Relaxed surfaces of HfLi2Se3 (C2/m)

Miller indices refer to the conventional cell with roughly a = 6.6 Å, b = 11.5 Å, c = 6.8 Å, beta = 109.1°. A slab's termination, or an adsorbate's site, needn't be the most stable one. Unless it was free, the lattice is the bulk crystal's, which may come from another functional.

A (001) slab (8 Hf, 16 Li and 24 Se atoms), relaxed in r2SCAN+rVV10 with the first 18 atoms held:
48
Lattice="6.6431 0 0 -0.0038 11.5083 0 0 0 27.6566" pbc="T T F"
Se 3.838 0.897 12.195
Se 0.625 2.878 12.195
Se 3.832 4.867 12.212
Se 0.514 6.651 12.195
Se 3.945 8.632 12.195
Se 0.509 10.621 12.212
Li 6.086 0.964 13.828
Li 2.757 2.877 13.828
Li 6.093 4.804 13.828
Li 2.763 6.718 13.828
Li 6.076 8.631 13.828
Li 2.769 10.558 13.828
Se 5.017 2.815 15.444
Se 1.694 8.569 15.444
Se 1.692 1.031 15.462
Se 1.581 4.804 15.462
Se 5.012 6.785 15.462
Se 4.901 10.558 15.462
Li 3.953 1.103 8.128
Li 0.575 6.736 8.158
Li 3.783 8.631 8.177
Se 6.159 0.86 9.113
Se 2.657 2.894 9.119
Se 6.104 4.832 9.141
Se 2.829 6.596 9.085
Se 6.02 8.642 9.112
Se 2.801 10.645 9.097
Hf 1.634 0.996 10.634
Li 4.967 2.865 10.638
Hf 1.639 4.756 10.637
Hf 5 6.675 10.689
Li 1.67 8.625 10.711
Hf 4.999 10.588 10.688
Hf 0.531 6.699 16.944
Hf 3.882 0.987 17.037
Hf 0.569 2.828 17.007
Li 3.856 4.73 16.97
Hf 3.85 8.708 16.989
Li 0.581 10.615 17
Se 6.062 1.013 18.535
Se 2.704 2.812 18.537
Se 2.69 6.804 18.548
Se 6.031 8.575 18.541
Se 2.872 10.583 18.541
Se 6.217 4.793 18.572
Li 4.927 2.915 19.522
Li 4.918 6.628 19.471
Li 1.607 8.787 19.518

A (001) slab (4 Hf, 8 Li and 12 Se atoms), relaxed in r2SCAN+rVV10 with the first 12 atoms held:
24
Lattice="6.6431 0 0 -3.3196 5.7541 0 0 0 26.0408" pbc="T T F"
Hf 4.98 0.96 10.664
Li 1.662 2.877 10.664
Hf -1.657 4.794 10.664
Se 0.513 0.888 12.212
Se 3.949 2.876 12.195
Se 0.518 4.858 12.195
Li 2.773 0.95 13.828
Li -0.563 2.877 13.828
Li 2.767 4.79 13.828
Se 1.698 2.939 15.444
Se 4.905 0.951 15.462
Se -1.628 4.723 15.462
Li 0.594 1.029 8.029
Li 3.795 2.877 8.032
Li 0.596 4.725 8.032
Se 2.804 0.896 8.968
Se -0.625 2.877 8.968
Se 2.807 4.86 8.968
Li 0.547 0.946 17.075
Hf 3.873 2.866 17.113
Hf 0.547 4.787 17.113
Se 2.841 0.951 18.538
Se -0.596 2.936 18.538
Se 2.719 4.707 18.539

A (10-1) slab (8 Hf, 16 Li and 24 Se atoms), relaxed in r2SCAN+rVV10 with the first 24 atoms held:
48
Lattice="7.7186 0 0 0 11.505 0 0 0 23.2933" pbc="T T F"
Se 7.711 1.981 10.224
Se 3.759 5.753 10.238
Se 7.711 9.524 10.224
Li 1.902 0 10.285
Li 5.762 0 10.285
Se 3.812 1.981 10.345
Hf 1.902 3.832 10.285
Li 5.762 3.826 10.285
Se 0.046 5.753 10.331
Hf 1.902 7.673 10.285
Li 5.762 7.679 10.285
Se 3.812 9.524 10.345
Se 1.895 3.772 12.948
Se 1.895 7.733 12.948
Se 5.661 0 12.963
Hf 3.805 1.92 13.009
Li 7.664 1.926 13.009
Li 3.805 5.753 13.009
Li 7.664 5.753 13.009
Hf 3.805 9.585 13.009
Li 7.664 9.579 13.009
Se 1.948 0 13.055
Se 5.714 3.772 13.069
Se 5.714 7.733 13.069
Se 1.628 0 7.115
Se 5.861 3.727 7.284
Se 5.861 7.778 7.284
Se 5.808 0 7.537
Li 3.928 1.986 7.613
Se 1.884 3.716 7.623
Li 4.149 5.753 7.595
Li 7.623 5.753 7.643
Se 1.884 7.789 7.623
Li 3.928 9.519 7.613
Hf 7.619 1.95 7.707
Hf 7.619 9.555 7.707
Hf 5.806 3.802 15.587
Hf 5.806 7.703 15.587
Li 1.558 0 15.699
Li 5.803 0 15.651
Se 3.823 2.037 15.67
Li 1.779 3.767 15.68
Li 1.779 7.738 15.68
Se 3.823 9.468 15.67
Se 7.617 5.753 15.756
Se 7.564 2.026 16.009
Se 7.564 9.479 16.009
Se 4.078 5.753 16.179

A (131) slab (8 Hf, 16 Li and 24 Se atoms), relaxed in r2SCAN+rVV10 with the first 24 atoms held:
48
Lattice="8.6222 0 0 3.5163 10.3136 0 0 0 23.2778" pbc="T T F"
Se 5.583 3.768 10.22
Se 3.837 7.333 10.227
Se 7.407 9.031 10.248
Se 7.201 0.359 10.31
Hf 4.696 1.256 10.277
Se 2.149 2.057 10.331
Li 8.149 2.978 10.285
Li 2.993 4.695 10.279
Se 9.024 5.622 10.337
Li 6.459 6.412 10.273
Hf 9.911 8.133 10.281
Li 4.751 9.852 10.279
Se 4.682 1.33 12.947
Se 9.945 8.078 12.94
Li 7.304 0.408 12.993
Hf 2.134 2.13 13.001
Se 8.252 3.028 12.968
Li 5.596 3.848 12.999
Se 2.94 4.669 13.03
Hf 9.058 5.567 12.997
Li 3.888 7.288 13.005
Li 7.354 9.005 12.999
Se 6.51 6.367 13.051
Se 4.764 9.932 13.058
Se 3.226 4.809 7.148
Se 8.053 3.032 7.347
Se 4.711 9.701 7.271
Se 6.39 6.374 7.491
Li 7.363 0.435 7.637
Se 4.644 1.386 7.611
Li 1.926 1.971 7.565
Li 9.106 5.422 7.602
Se 9.976 8.012 7.615
Li 7.195 8.992 7.622
Hf 5.666 3.839 7.708
Hf 3.922 7.329 7.704
Li 8.09 2.951 15.64
Hf 6.424 6.371 15.574
Hf 4.68 9.861 15.57
Li 4.905 1.415 15.713
Se 2.187 2 15.667
Li 3.152 4.708 15.656
Se 8.993 5.688 15.663
Li 9.863 8.279 15.676
Se 3.957 7.326 15.787
Se 7.4 0.355 15.931
Se 5.636 3.999 16.006
Se 7.12 8.891 16.13

A (021) slab (12 Hf, 24 Li and 36 Se atoms), relaxed in r2SCAN+rVV10:
72
Lattice="8.6222 0 0 -1.6906 13.1819 0 0 0 27.77" pbc="T T F"
Li 3.559 0.863 7.865
Se 1.16 1.502 7.929
Se 0.303 8.071 7.945
Se 4.636 2.998 8.455
Li 6.387 8.873 8.504
Se 3.806 9.625 8.461
Li 7.245 2.305 8.559
Se -0.304 4.507 9.098
Se -1.132 11.107 9.063
Hf 2.226 3.545 9.218
Hf 1.428 10.051 9.157
Li 5.494 5.092 9.769
Li 4.715 11.626 9.764
Se 2.921 5.959 9.921
Se 2.074 12.562 9.901
Hf 1.215 0.095 10.207
Hf 0.399 6.728 10.169
Se 7.309 0.847 10.687
Se 6.464 7.43 10.69
Li 3.877 8.379 10.825
Li 4.73 1.802 10.94
Se 1.305 9.038 11.436
Se 2.131 2.444 11.451
Li 7.328 9.926 11.727
Li 8.168 3.371 11.75
Se 5.595 4.116 12.213
Se 4.753 10.708 12.213
Li 3.026 4.965 12.433
Li 2.205 11.511 12.504
Se 0.415 5.746 12.733
Se -0.43 12.326 12.723
Hf 6.525 6.457 13.167
Hf 5.659 13.021 13.174
Se 4.84 0.671 13.516
Se 3.997 7.254 13.52
Li 2.181 1.402 13.885
Li 1.336 7.993 13.885
Se 7.297 8.731 14.25
Se 8.144 2.133 14.254
Hf 5.634 2.964 14.596
Hf 4.768 9.528 14.603
Se 3.101 3.659 15.047
Se 2.256 10.24 15.037
Li 0.466 4.474 15.266
Li -0.355 11.02 15.337
Se 6.54 5.277 15.557
Se 5.698 11.869 15.557
Li 3.965 6.059 16.043
Li 3.125 12.614 16.02
Se 2.231 0.359 16.319
Se 1.366 6.947 16.334
Li 8.253 1.002 16.83
Li 7.416 7.606 16.945
Se 5.674 1.956 17.083
Se 4.829 8.555 17.08
Hf 3.146 2.708 17.563
Hf 2.272 9.257 17.601
Se -0.25 10.026 17.849
Se 0.597 3.423 17.869
Li 6.579 4.359 18.006
Li 5.799 10.893 18.001
Hf 1.243 5.934 18.613
Hf 0.446 12.441 18.552
Se 3.803 4.878 18.707
Se 2.976 11.479 18.672
Li 5.739 0.498 19.211
Se 7.488 6.361 19.309
Li 4.906 7.112 19.266
Se 6.657 12.987 19.315
Se 3.201 1.301 19.841
Se 2.368 7.915 19.825
Li 0.803 1.941 19.905
